Relaxed structures from a DFT study of one He atom in amorphous ZrSiO4

They can include metastable forms, forms that only their symmetry keeps from distorting, and reference structures, such as a clean host or a free molecule. Many lattices were held, and may come from another functional. Learned potentials proposed many of the starting structures, and made any amorphous part.

A cell of the film with one added He (1 He, 72 O, 18 Si and 18 Zr atoms), relaxed in r2SCAN+rVV10:
109
Lattice="11.027 0.1144 0.3811 0.112 11.259 0.0168 0.3667 0.0094 11.611" pbc="T T T"
Zr 6.854 9.539 0.313
Zr 1.811 8.163 0.524
O 3.102 1.892 0.809
Si 8.862 4.54 0.772
Zr 9.828 7.769 0.806
O 6.307 1.728 0.928
Zr 10.134 1.743 1.038
O 2.211 4.197 0.994
O 3.677 7.165 1.073
O 4.96 9.995 1.117
O 7.438 4.881 1.447
Zr 3.411 11.059 1.424
O 0.635 6.533 1.476
O 7.924 8.369 1.56
O 0.123 0.277 1.827
O 10.063 3.916 1.768
O 11.104 9.065 1.964
O 7.192 10.707 2.087
Si 7.03 1.056 2.18
O 2.668 9.385 2.214
Zr 0.596 4.822 2.376
O 8.57 1.56 2.495
O 5.142 4.312 2.478
Zr 3.473 3.272 2.588
Si 6.421 5.314 2.637
O 5.906 6.855 2.685
Zr 4.329 8.182 2.809
O 4.057 1.129 2.916
Si 10.966 10.258 3.036
O 1.359 2.835 3.063
O 2.498 5.042 3.431
O 9.385 10.221 3.482
O 8.941 7.304 3.612
Zr 7.643 8.943 3.618
O 6.489 1.416 3.722
O 5.478 9.409 3.855
O 7.371 5.11 3.98
O 0.732 9.95 4.073
Si 4.93 1.389 4.27
O 10.128 5.059 4.315
O 3.286 7.441 4.276
Si 8.708 5.942 4.428
Zr 8.72 0.71 4.534
Si 0.906 2.18 4.508
O 10.484 1.607 4.673
O 4.417 2.884 4.654
Si 2.771 5.99 4.734
O 2.144 1.223 4.927
O 7.449 10.487 5.194
O 1.273 6.15 5.402
O 6.962 8.003 5.366
O 4.706 0.392 5.492
O 0.781 3.346 5.634
O 3.852 5.334 5.715
Zr 5.677 9.636 5.956
Si 11.292 10.03 6.027
O 8.7 6.068 6.064
O 9.794 10.636 6.075
O 8.162 1.47 6.287
Zr 10.441 4.825 6.517
Zr 2.787 0.358 6.587
Zr 4.653 3.814 6.645
O 11.302 8.527 6.609
O 1.132 10.851 6.616
O 3.708 9.789 6.688
Si 0.98 7.073 6.779
O 6.566 3.386 6.856
Zr 7.382 7.277 7.285
Si 7.913 2.663 7.363
O 9.168 3.655 7.437
O 5.486 8.101 7.442
O 3.559 2.239 7.537
O 2.381 7.214 7.5
Zr 8.441 10.875 7.59
O 6.321 10.914 7.709
O 10.939 6.194 7.863
O 8.215 8.906 7.856
O 4.756 4.674 8.412
Zr 3.636 8.469 8.397
O 7.878 1.677 8.676
He 0.53 3.129 8.691
O 6.99 5.999 8.779
O 1.991 9.545 8.907
O 9.822 10.911 8.974
Si 3.609 1.94 9.149
O 2.481 0.75 9.184
Si 5.764 11.039 9.245
O 5.069 1.321 9.53
Si 5.932 5.007 9.49
O 4.619 9.994 9.465
Si 1.97 10.683 9.996
O 3.213 3.153 10.118
O 6.648 3.672 10.05
O 7.011 11.01 10.316
O 3.575 7.667 10.361
Si 9.976 10.755 10.541
O 0.476 11.038 10.556
Zr 7.485 2.053 10.681
O 5.231 5.631 10.821
O 0.734 7.977 10.866
Si 4.843 7.123 11.243
O 6.181 8.028 11.199
O 9.338 9.394 11.156
O 9.155 0.722 11.392
O 1.057 2.372 11.364
O 2.702 10.317 11.412
O 9.062 3.2 11.472
Si 2.529 2.945 11.58
O 9.763 5.936 11.785

A cell of the film with one added He (1 He, 72 O, 18 Si and 18 Zr atoms), relaxed in r2SCAN+rVV10:
109
Lattice="11.027 0.1144 0.3811 0.112 11.259 0.0168 0.3667 0.0094 11.611" pbc="T T T"
Zr 6.848 9.539 0.314
Zr 1.807 8.162 0.524
O 3.096 1.889 0.802
Si 8.863 4.534 0.79
Zr 9.823 7.772 0.838
O 6.306 1.729 0.928
Zr 10.138 1.742 1.039
O 2.209 4.194 0.988
O 3.676 7.166 1.071
O 4.957 9.989 1.122
Zr 3.408 11.058 1.422
O 7.436 4.868 1.46
O 0.644 6.537 1.488
O 7.908 8.365 1.567
O 0.13 0.278 1.83
O 10.069 3.902 1.776
O 11.108 9.068 1.974
O 7.192 10.709 2.087
Si 7.03 1.057 2.18
O 2.666 9.387 2.216
Zr 0.6 4.822 2.376
O 8.571 1.559 2.495
O 5.144 4.305 2.485
Zr 3.473 3.269 2.581
Si 6.419 5.31 2.645
O 5.899 6.849 2.685
Zr 4.333 8.185 2.803
O 4.059 1.129 2.91
Si 10.97 10.262 3.044
O 1.362 2.833 3.063
O 2.505 5.04 3.422
O 9.387 10.224 3.484
O 8.949 7.305 3.603
Zr 7.643 8.946 3.619
O 6.489 1.417 3.722
O 5.482 9.41 3.855
O 7.372 5.117 3.988
O 0.732 9.95 4.081
Si 4.929 1.387 4.267
O 10.13 5.058 4.311
O 3.295 7.442 4.271
Si 8.713 5.946 4.426
Zr 8.717 0.711 4.536
Si 0.907 2.174 4.503
O 10.482 1.609 4.67
O 4.411 2.879 4.655
Si 2.78 5.989 4.723
O 2.14 1.209 4.917
O 7.449 10.49 5.196
O 1.278 6.153 5.382
O 6.965 7.999 5.358
O 4.705 0.388 5.486
O 0.789 3.337 5.635
O 3.856 5.332 5.708
Zr 5.679 9.637 5.957
Si 11.29 10.027 6.034
O 8.711 6.075 6.063
O 9.794 10.64 6.08
O 8.161 1.475 6.288
Zr 10.448 4.816 6.51
Zr 2.786 0.357 6.582
Zr 4.653 3.812 6.642
O 11.295 8.521 6.613
O 1.132 10.845 6.624
O 3.709 9.792 6.691
Si 0.99 7.067 6.765
O 6.568 3.393 6.858
Zr 7.376 7.273 7.276
Si 7.915 2.667 7.366
O 9.173 3.656 7.443
O 5.481 8.096 7.432
O 3.559 2.234 7.532
O 2.392 7.215 7.482
Zr 8.436 10.88 7.591
O 6.316 10.921 7.709
O 8.193 8.914 7.834
O 10.969 6.171 7.853
O 4.747 4.668 8.411
Zr 3.636 8.468 8.396
O 7.878 1.679 8.677
O 6.979 5.994 8.768
O 1.987 9.536 8.912
O 9.813 10.893 8.981
Si 3.605 1.937 9.145
O 2.478 0.745 9.18
Si 5.762 11.041 9.246
O 5.064 1.319 9.531
Si 5.924 5.003 9.486
O 4.621 9.99 9.466
He 9.36 7.234 9.575
O 6.645 3.672 10.048
Si 1.968 10.679 9.995
O 3.208 3.151 10.111
O 7.009 11.011 10.318
O 3.571 7.664 10.358
Si 9.974 10.755 10.549
O 0.476 11.036 10.558
Zr 7.487 2.057 10.683
O 5.227 5.629 10.818
O 0.72 7.97 10.88
Si 4.841 7.122 11.24
O 6.179 8.026 11.194
O 9.336 9.405 11.185
O 9.157 0.731 11.389
O 1.051 2.375 11.351
O 2.701 10.315 11.41
O 9.062 3.204 11.476
Si 2.524 2.943 11.573
O 9.768 5.937 11.828

A cell of the film with one added He (1 He, 72 O, 18 Si and 18 Zr atoms), relaxed in r2SCAN+rVV10:
109
Lattice="11.027 0.1144 0.3811 0.112 11.259 0.0168 0.3667 0.0094 11.611" pbc="T T T"
Zr 6.852 9.54 0.309
Zr 1.812 8.161 0.523
O 3.094 1.889 0.803
Si 8.863 4.521 0.817
Zr 9.828 7.776 0.836
O 6.304 1.727 0.925
Zr 10.139 1.736 1.038
O 2.208 4.195 0.99
O 3.679 7.166 1.07
O 4.956 9.987 1.119
Zr 3.409 11.059 1.422
O 7.428 4.85 1.471
O 0.656 6.543 1.499
O 7.916 8.374 1.561
O 0.134 0.28 1.834
O 10.07 3.887 1.796
O 11.11 9.071 1.969
O 7.188 10.708 2.085
Si 7.029 1.056 2.178
O 2.667 9.387 2.216
Zr 0.602 4.825 2.379
O 8.571 1.554 2.494
O 5.134 4.319 2.492
Zr 3.47 3.27 2.583
Si 6.415 5.316 2.65
O 5.91 6.86 2.68
Zr 4.334 8.188 2.8
O 4.058 1.13 2.91
Si 10.972 10.263 3.043
O 1.364 2.832 3.059
O 2.502 5.037 3.43
O 9.389 10.225 3.482
O 8.944 7.312 3.606
Zr 7.64 8.949 3.617
O 6.489 1.418 3.719
O 5.477 9.415 3.854
O 7.367 5.125 3.994
O 0.735 9.956 4.08
Si 4.93 1.389 4.266
O 10.128 5.07 4.311
O 3.3 7.439 4.268
Si 8.708 5.954 4.43
Zr 8.721 0.712 4.532
Si 0.91 2.18 4.503
O 10.481 1.619 4.678
O 4.412 2.881 4.655
Si 2.781 5.991 4.727
O 2.142 1.214 4.918
O 7.451 10.485 5.19
O 1.28 6.162 5.386
O 6.958 8.003 5.36
O 4.707 0.392 5.488
O 0.802 3.353 5.625
O 3.857 5.335 5.714
Zr 5.675 9.64 5.953
Si 11.293 10.037 6.033
O 8.71 6.083 6.065
O 9.794 10.643 6.077
O 8.139 1.46 6.282
Zr 10.455 4.828 6.501
Zr 2.787 0.362 6.583
Zr 4.655 3.812 6.641
O 11.303 8.532 6.612
O 1.13 10.858 6.624
O 3.706 9.794 6.688
Si 0.99 7.078 6.768
O 6.571 3.399 6.853
Zr 7.376 7.279 7.278
Si 7.916 2.662 7.351
O 9.185 3.636 7.393
O 5.482 8.108 7.436
O 3.558 2.236 7.532
O 2.392 7.22 7.486
Zr 8.438 10.875 7.591
O 6.319 10.919 7.707
O 10.957 6.19 7.85
O 8.21 8.907 7.853
O 4.747 4.652 8.418
Zr 3.637 8.474 8.396
O 7.885 1.688 8.673
O 6.965 6.003 8.765
O 1.987 9.542 8.912
O 9.819 10.907 8.977
Si 3.607 1.942 9.146
O 2.48 0.75 9.184
Si 5.763 11.046 9.243
O 5.068 1.327 9.526
Si 5.924 5.002 9.489
He 9.361 5.04 9.549
O 4.618 10 9.465
Si 1.968 10.684 9.997
O 3.208 3.154 10.114
O 6.659 3.678 10.052
O 7.011 11.016 10.313
O 3.577 7.667 10.357
Si 9.975 10.751 10.543
O 0.475 11.036 10.56
Zr 7.491 2.056 10.682
O 5.228 5.627 10.821
O 0.727 7.961 10.878
Si 4.844 7.122 11.239
O 6.182 8.027 11.192
O 9.338 9.391 11.161
O 1.048 2.379 11.35
O 9.153 0.719 11.393
O 2.701 10.316 11.412
O 9.065 3.193 11.496
Si 2.522 2.944 11.574
O 9.771 5.931 11.871

A cell of the film with one added He (1 He, 72 O, 18 Si and 18 Zr atoms), relaxed in r2SCAN+rVV10:
109
Lattice="11.027 0.1144 0.3811 0.112 11.259 0.0168 0.3667 0.0094 11.611" pbc="T T T"
Zr 6.873 9.528 0.33
Zr 1.83 8.158 0.536
O 3.118 1.884 0.826
Si 8.884 4.538 0.781
Zr 9.85 7.766 0.814
O 6.329 1.721 0.941
Zr 10.16 1.742 1.042
O 2.235 4.191 1.006
O 3.692 7.155 1.09
O 4.979 9.981 1.138
Zr 3.432 11.053 1.44
O 7.46 4.879 1.456
O 0.654 6.528 1.483
O 7.947 8.361 1.577
O 0.147 0.275 1.833
O 10.088 3.915 1.776
O 11.125 9.061 1.977
O 7.216 10.702 2.098
Si 7.057 1.05 2.191
O 2.686 9.38 2.227
Zr 0.618 4.819 2.387
O 8.597 1.555 2.503
O 5.165 4.304 2.487
Zr 3.496 3.266 2.602
Si 6.442 5.308 2.647
O 5.924 6.848 2.697
Zr 4.351 8.178 2.819
O 4.084 1.123 2.928
Si 10.989 10.258 3.045
O 1.38 2.833 3.078
O 2.522 5.039 3.442
O 9.409 10.219 3.495
O 8.962 7.299 3.634
Zr 7.667 8.937 3.635
O 6.519 1.409 3.734
O 5.503 9.402 3.87
O 7.393 5.103 3.989
O 0.759 9.954 4.081
Si 4.959 1.383 4.281
O 10.152 5.054 4.329
O 3.31 7.438 4.289
Si 8.728 5.932 4.443
Zr 8.745 0.706 4.546
Si 0.93 2.177 4.522
O 10.51 1.603 4.685
O 4.447 2.878 4.667
Si 2.799 5.984 4.745
O 2.173 1.224 4.939
O 7.476 10.481 5.211
O 1.302 6.142 5.417
O 6.986 7.996 5.382
O 4.734 0.385 5.502
O 0.803 3.34 5.653
O 3.883 5.328 5.723
Si 0.295 9.916 5.655
Zr 5.7 9.629 5.969
O 8.715 6.052 6.079
O 9.822 10.632 6.086
O 0.309 8.412 6.233
O 8.191 1.468 6.301
Zr 10.463 4.82 6.534
Zr 2.817 0.357 6.599
O 1.161 10.852 6.625
Zr 4.688 3.811 6.656
O 3.733 9.786 6.704
Si 1.006 7.071 6.789
O 6.602 3.389 6.871
Zr 7.404 7.269 7.302
Si 7.945 2.657 7.381
O 9.204 3.644 7.468
O 2.404 7.207 7.517
O 5.508 8.093 7.455
O 3.598 2.232 7.551
Zr 8.467 10.866 7.599
O 6.348 10.903 7.724
O 10.957 6.199 7.87
O 8.242 8.898 7.867
O 4.784 4.674 8.422
Zr 3.661 8.463 8.413
O 7.9 1.667 8.689
O 7.013 6 8.805
O 2.016 9.541 8.921
O 9.847 10.899 8.985
O 2.51 0.744 9.194
Si 3.642 1.931 9.163
Si 5.793 11.027 9.261
O 5.099 1.308 9.547
Si 5.954 5.003 9.507
O 4.647 9.982 9.483
He 1.375 5.266 9.898
Si 1.995 10.679 10.008
O 3.252 3.143 10.134
O 6.671 3.666 10.061
O 7.037 10.997 10.334
O 3.595 7.659 10.377
Si 9.999 10.75 10.553
O 0.5 11.034 10.567
Zr 7.506 2.046 10.694
O 5.245 5.618 10.838
O 0.754 7.979 10.876
O 6.2 8.014 11.219
O 9.359 9.392 11.172
Si 4.861 7.111 11.26
O 9.18 0.722 11.399
O 1.079 2.376 11.361
O 2.727 10.315 11.424
O 9.082 3.196 11.483
Si 2.553 2.94 11.59
O 9.783 5.935 11.792

A cell of the film with one added He (1 He, 72 O, 18 Si and 18 Zr atoms), relaxed in r2SCAN+rVV10:
109
Lattice="11.027 0.1144 0.3811 0.112 11.259 0.0168 0.3667 0.0094 11.611" pbc="T T T"
He 4.742 3.55 0.257
Zr 6.841 9.565 0.306
Zr 1.802 8.158 0.511
O 3.008 1.857 0.812
Si 8.831 4.544 0.792
Zr 9.813 7.78 0.801
O 6.301 1.729 0.911
Zr 10.116 1.751 1.032
O 2.194 4.191 0.991
O 3.684 7.167 1.059
O 4.944 10.002 1.118
Zr 3.383 11.058 1.427
O 7.4 4.864 1.466
O 0.628 6.539 1.468
O 7.909 8.387 1.55
O 0.115 0.285 1.817
O 10.038 3.922 1.782
O 11.092 9.073 1.952
O 7.175 10.721 2.09
Si 7.015 1.069 2.175
O 2.649 9.376 2.208
Zr 0.577 4.831 2.371
O 8.556 1.569 2.488
Zr 3.446 3.283 2.594
O 5.115 4.343 2.552
Si 6.407 5.328 2.667
O 5.912 6.877 2.693
Zr 4.322 8.188 2.799
O 4.047 1.146 2.901
Si 10.955 10.265 3.026
O 1.343 2.848 3.068
O 2.476 5.05 3.43
O 9.374 10.231 3.47
O 8.94 7.32 3.597
Zr 7.63 8.954 3.603
O 6.473 1.437 3.714
O 5.462 9.42 3.85
O 7.374 5.133 3.997
O 0.72 9.955 4.064
Si 4.915 1.398 4.261
O 10.129 5.077 4.317
O 3.279 7.445 4.266
Si 8.714 5.966 4.428
Zr 8.708 0.718 4.525
Si 0.891 2.186 4.509
O 10.473 1.614 4.665
O 4.386 2.883 4.661
Si 2.762 5.997 4.73
O 2.132 1.226 4.915
O 7.436 10.504 5.182
O 1.267 6.157 5.405
O 6.961 8.019 5.354
O 4.693 0.397 5.479
O 0.769 3.345 5.644
O 3.845 5.34 5.708
Zr 5.668 9.651 5.946
Si 11.282 10.037 6.02
O 8.717 6.102 6.062
O 9.783 10.641 6.066
O 8.163 1.486 6.277
Zr 10.44 4.839 6.522
Zr 2.777 0.369 6.579
Zr 4.646 3.819 6.637
O 11.298 8.535 6.607
O 1.122 10.861 6.607
O 3.698 9.801 6.681
O 6.56 3.393 6.842
Si 0.978 7.084 6.78
Zr 7.386 7.303 7.27
Si 7.909 2.677 7.354
O 9.16 3.673 7.44
O 5.483 8.12 7.432
O 3.549 2.246 7.535
O 2.383 7.224 7.494
Zr 8.435 10.893 7.585
O 6.312 10.933 7.699
O 10.942 6.203 7.871
O 8.212 8.929 7.856
O 4.759 4.68 8.402
Zr 3.633 8.483 8.388
O 7.875 1.682 8.662
O 7.003 6.015 8.745
O 1.982 9.551 8.9
O 9.822 10.923 8.965
Si 3.597 1.948 9.149
O 2.474 0.755 9.186
Si 5.757 11.057 9.235
O 5.064 1.339 9.528
Si 5.95 5.025 9.458
O 4.609 10.013 9.456
O 6.684 3.695 10.005
Si 1.963 10.685 9.992
O 3.196 3.154 10.124
O 7.005 11.025 10.304
O 3.568 7.682 10.352
Si 9.972 10.763 10.531
O 0.471 11.042 10.554
Zr 7.485 2.063 10.665
O 5.255 5.667 10.781
O 0.72 7.972 10.857
O 9.329 9.406 11.148
Si 4.845 7.145 11.224
O 6.176 8.058 11.18
O 1 2.418 11.324
O 9.147 0.733 11.378
O 2.692 10.309 11.407
O 9.042 3.207 11.483
Si 2.483 2.94 11.573
O 9.724 5.945 11.808

A cell of the film (72 O, 18 Si and 18 Zr atoms), relaxed in r2SCAN+rVV10:
108
Lattice="11.027 0.1144 0.3811 0.112 11.259 0.0168 0.3667 0.0094 11.611" pbc="T T T"
Zr 6.853 9.536 0.313
Zr 1.81 8.161 0.523
O 3.096 1.889 0.805
Si 8.861 4.54 0.772
Zr 9.828 7.768 0.803
O 6.305 1.726 0.928
Zr 10.133 1.744 1.035
O 2.208 4.194 0.991
O 3.676 7.162 1.073
O 4.958 9.987 1.121
O 7.437 4.883 1.446
Zr 3.41 11.057 1.421
O 0.634 6.533 1.475
O 7.924 8.367 1.56
O 0.122 0.277 1.823
O 10.063 3.916 1.767
O 11.103 9.064 1.962
O 7.192 10.706 2.085
Si 7.03 1.054 2.179
O 2.666 9.384 2.212
Zr 0.595 4.822 2.376
O 8.57 1.559 2.494
O 5.141 4.311 2.475
Zr 3.472 3.271 2.584
Si 6.42 5.314 2.636
O 5.905 6.855 2.685
Zr 4.33 8.183 2.806
O 4.056 1.127 2.912
Si 10.965 10.258 3.033
O 1.359 2.835 3.064
O 2.5 5.042 3.427
O 9.385 10.221 3.48
O 8.94 7.302 3.615
Zr 7.644 8.941 3.618
O 6.489 1.413 3.721
O 5.48 9.408 3.856
O 7.37 5.108 3.979
O 0.732 9.95 4.069
Si 4.929 1.386 4.267
O 10.129 5.058 4.316
O 3.287 7.441 4.272
Si 8.707 5.938 4.428
Zr 8.72 0.709 4.534
Si 0.906 2.178 4.508
O 10.486 1.604 4.67
O 4.417 2.882 4.651
Si 2.775 5.988 4.731
O 2.146 1.222 4.925
O 7.451 10.487 5.196
O 1.277 6.147 5.4
O 6.965 8.002 5.367
O 4.706 0.39 5.489
O 0.78 3.341 5.638
O 3.858 5.333 5.71
Zr 5.678 9.635 5.956
Si 11.293 10.028 6.024
O 8.698 6.062 6.065
O 9.794 10.633 6.073
O 8.168 1.472 6.288
Zr 10.441 4.822 6.519
Zr 2.787 0.357 6.586
Zr 4.658 3.813 6.642
O 11.305 8.524 6.604
O 1.133 10.85 6.612
O 3.709 9.788 6.688
Si 0.983 7.071 6.776
O 6.573 3.389 6.854
Zr 7.383 7.275 7.285
Si 7.918 2.663 7.366
O 9.175 3.651 7.45
O 5.487 8.1 7.441
O 3.563 2.237 7.533
O 2.384 7.212 7.498
Zr 8.441 10.873 7.588
O 6.322 10.912 7.709
O 10.941 6.193 7.861
O 8.216 8.905 7.856
O 4.759 4.671 8.409
Zr 3.638 8.467 8.396
O 7.874 1.674 8.676
O 6.989 5.999 8.78
O 1.992 9.544 8.905
O 9.822 10.909 8.973
Si 3.61 1.939 9.146
O 2.481 0.749 9.179
Si 5.765 11.038 9.245
O 5.068 1.319 9.53
Si 5.932 5.005 9.49
O 4.62 9.992 9.465
O 6.649 3.671 10.05
Si 1.97 10.682 9.993
O 3.212 3.152 10.114
O 7.01 11.008 10.319
O 3.575 7.666 10.361
Si 9.976 10.754 10.539
O 0.477 11.035 10.553
Zr 7.484 2.051 10.681
O 5.227 5.628 10.819
O 0.734 7.976 10.864
Si 4.842 7.12 11.242
O 6.18 8.024 11.199
O 9.337 9.393 11.155
O 9.155 0.722 11.389
O 1.051 2.376 11.353
O 2.703 10.317 11.409
O 9.059 3.198 11.474
Si 2.525 2.943 11.575
O 9.763 5.936 11.783

A cell of the film (72 O, 18 Si and 18 Zr atoms), relaxed in r2SCAN+rVV10:
108
Lattice="10.8465 -0.001 -0.0939 0.0028 11.5066 -0.1715 -0.0939 -0.1767 11.2405" pbc="T T T"
Zr 10.609 0.55 0.044
Si 5.475 2.193 0.164
O 8.98 3.402 0.165
Si 2.29 7.498 0.331
O 9.26 8.345 0.374
O 6.604 1.083 0.485
O 6.263 6.485 0.469
O 3.606 6.679 0.744
O 7.948 10.421 0.883
O 8.996 5.781 1.013
O 9.163 1.118 1.324
Si 5.07 7.043 1.373
Si 7.697 0.473 1.518
Zr 2.913 1.208 1.482
O 1.95 2.942 1.535
O 5.119 8.658 1.502
O 4.851 2.725 1.577
Si 8.866 4.209 1.579
O 1.362 7.992 1.558
Si 8.832 9.297 1.654
Zr 0.114 6.191 1.816
O 3.573 10.847 1.857
O 0.823 0.633 2.01
O 7.437 3.917 2.223
O 10.343 4.197 2.318
O 10.159 10.081 2.331
Si 4.3 9.588 2.572
O 5.089 6.237 2.808
O 8.061 8.479 2.774
O 7.252 0.498 3.06
Zr 5.531 4.037 3.057
O 1.611 5.676 3.067
O 10.42 7.43 3.076
Si 0.101 11.411 3.089
Zr 1.621 3.61 3.35
O 3.28 8.493 3.309
Zr 1.146 8.759 3.571
O 5.308 10.115 3.695
O 2.806 1.852 3.81
O 3.575 4.39 3.766
O 1.289 10.702 3.914
O 9.983 0.834 4.062
O 5.352 2.053 4.147
Zr 3.378 6.434 4.171
O 8.54 5.706 4.261
Zr 8.895 7.655 4.456
Zr 6.12 0.157 4.68
O 8.581 3.046 4.739
O 6.31 4.429 4.791
Si 3.93 1.994 4.981
O 0.772 3.133 5.148
Si 7.881 4.495 5.103
O 1.725 7.499 5.087
O 10.487 9.038 5.052
Si 9.088 1.585 5.164
O 7.576 8.759 5.398
O 7.89 0.657 5.799
O 4.257 0.643 5.857
O 4.009 6.524 5.996
O 3.898 3.209 6.059
O 9.846 6.915 6.436
O 5.918 10.497 6.384
O 9.929 1.73 6.594
Si 0.376 2.852 6.682
O 8.023 4.824 6.676
Zr 0.539 8.168 6.669
Si 6.987 9.327 6.737
O 10.646 4.191 7.252
O 1.452 2.153 7.629
Si 4.437 3.44 7.569
O 6.278 8.157 7.585
O 2.339 8.53 7.724
O 8.142 10.016 7.706
O 6.06 3.529 7.795
Zr 9.349 5.581 7.837
Zr 4.653 0.046 7.911
Zr 3.433 6.69 7.889
Zr 8.275 0.63 8.033
O 3.804 4.761 8.181
O -0.051 9.399 8.238
O 6.462 0.874 8.433
O 4.037 2.069 8.372
O 2.68 11.355 8.386
O 1.408 6.122 8.528
O 8.395 2.786 8.952
O 4.999 9.989 8.992
Si 5.704 8.54 9.086
Si 6.913 3.645 9.152
O 9.191 7.236 9.162
O 4.667 7.328 9.319
Zr 1.711 9.829 9.282
Zr 2.241 1.84 9.436
O 7.593 5.116 9.396
Zr 9.193 9.284 9.531
O 10.342 4.635 9.729
Si 1.135 5.089 9.741
O 9.033 -0.056 9.764
O 10.755 2.003 9.949
Si 9.648 3.157 10.016
O 2.008 3.79 9.963
O 7.042 8.503 10.036
O 6.054 3.143 10.428
O 2.442 8.461 10.506
O 0.008 9.956 10.665
Zr 7.852 6.686 10.779
O 1.719 0.4 10.914
O 3.978 1.365 10.865
O 1.151 6.067 11.111

A cell of the film with one added He (1 He, 72 O, 18 Si and 18 Zr atoms), relaxed in r2SCAN+rVV10:
109
Lattice="10.8465 -0.001 -0.0939 0.0028 11.5066 -0.1715 -0.0939 -0.1767 11.2405" pbc="T T T"
Zr 10.606 0.551 0.042
Si 5.473 2.197 0.166
O 8.98 3.403 0.166
Si 2.292 7.496 0.33
O 9.255 8.351 0.37
O 6.601 1.086 0.485
O 6.263 6.485 0.468
O 3.607 6.676 0.745
O 7.928 10.419 0.89
O 8.998 5.782 1.011
O 9.159 1.114 1.323
Si 5.072 7.043 1.374
Si 7.691 0.474 1.52
Zr 2.911 1.208 1.483
O 1.953 2.947 1.537
O 5.12 8.657 1.502
O 4.85 2.726 1.58
Si 8.865 4.211 1.579
O 1.363 7.99 1.555
Si 8.822 9.298 1.653
Zr 0.115 6.189 1.814
O 3.573 10.846 1.851
O 0.815 0.645 2.007
O 7.436 3.922 2.222
O 10.343 4.198 2.318
O 10.149 10.084 2.325
Si 4.299 9.589 2.569
O 5.091 6.237 2.808
O 8.057 8.472 2.771
O 7.252 0.507 3.064
Zr 5.531 4.037 3.058
O 1.611 5.678 3.068
O 10.416 7.429 3.071
Si 0.098 11.408 3.08
O 3.281 8.49 3.307
Zr 1.621 3.611 3.351
Zr 1.147 8.752 3.567
O 5.306 10.121 3.692
O 2.804 1.851 3.813
O 3.575 4.39 3.768
O 1.298 10.693 3.88
O 9.992 0.826 4.074
O 5.349 2.052 4.15
Zr 3.381 6.434 4.172
O 8.54 5.706 4.263
Zr 8.895 7.656 4.454
Zr 6.12 0.159 4.682
O 8.584 3.046 4.73
O 6.312 4.427 4.791
Si 3.928 1.993 4.983
O 10.492 9.035 5.047
O 0.772 3.133 5.15
Si 7.882 4.493 5.101
O 1.728 7.496 5.09
Si 9.091 1.587 5.165
O 7.578 8.77 5.388
O 7.892 0.661 5.8
O 4.253 0.641 5.859
O 4.015 6.523 5.995
O 3.896 3.208 6.06
O 9.84 6.92 6.438
O 5.921 10.501 6.384
He 0.955 11.247 6.359
O 9.923 1.745 6.599
Si 0.375 2.862 6.685
O 8.023 4.817 6.675
Zr 0.54 8.165 6.668
Si 6.992 9.331 6.733
O 10.65 4.207 7.247
O 1.449 2.167 7.637
Si 4.435 3.441 7.571
O 6.288 8.158 7.579
O 2.34 8.531 7.723
O 8.149 10.019 7.699
O 6.058 3.529 7.796
Zr 9.343 5.583 7.836
Zr 4.654 0.047 7.914
Zr 3.434 6.691 7.887
Zr 8.274 0.633 8.033
O 3.802 4.761 8.182
O -0.049 9.39 8.242
O 6.462 0.875 8.438
O 4.036 2.069 8.373
O 2.687 11.356 8.4
O 1.411 6.124 8.528
O 8.393 2.788 8.954
O 5.002 9.985 8.987
Si 5.709 8.538 9.079
Si 6.911 3.647 9.153
O 9.192 7.234 9.165
O 4.675 7.324 9.312
Zr 1.712 9.826 9.284
Zr 2.242 1.842 9.44
O 7.59 5.118 9.395
Zr 9.194 9.283 9.53
O 10.342 4.634 9.727
Si 1.135 5.089 9.74
O 9.031 -0.057 9.763
O 10.752 2.003 9.948
Si 9.647 3.158 10.017
O 2.009 3.792 9.968
O 7.044 8.503 10.032
O 6.051 3.148 10.431
O 2.447 8.458 10.505
O 0.009 9.958 10.664
Zr 7.852 6.687 10.779
O 1.717 0.404 10.918
O 3.975 1.371 10.868
O 1.151 6.067 11.11
